Relaxed structures: CH on WSi2N4

In the stack, the two sheets are strained by up to about 3% to share a cell.

The stack (C8H8N12Si6W3), relaxed in r2SCAN+rVV10:
37
Lattice="5.0329 0 0 -2.5164 4.3586 0 0 0 26.3383" pbc="T T F"
N 3.355 0 7.003
N 0.839 1.453 7.002
N -1.678 2.906 7.002
Si 1.677 0 7.492
Si -0.839 1.453 7.492
Si 1.678 2.906 7.492
N 1.678 0 9.229
N -0.839 1.453 9.229
N 1.678 2.906 9.229
W 0 0 10.485
W 2.516 1.453 10.485
W 0 2.906 10.485
N 1.677 0 11.741
N -0.839 1.453 11.741
N 1.678 2.906 11.741
Si 1.678 0 13.477
Si -0.839 1.453 13.477
Si 1.678 2.906 13.477
N 3.355 0 13.966
N 0.839 1.453 13.966
N -1.678 2.906 13.966
H 0.31 1.623 16.666
H 2.826 1.623 16.665
H -0.948 3.802 16.666
H 1.568 3.802 16.666
C 0.31 1.623 17.772
C 2.826 1.623 17.772
C -0.948 3.802 17.772
C 1.569 3.802 17.772
C 0.31 0.17 18.233
C 2.827 0.17 18.233
C -0.948 2.349 18.233
C 1.568 2.349 18.233
H 0.31 0.17 19.339
H 2.826 0.17 19.339
H -0.948 2.349 19.339
H 1.568 2.349 19.339
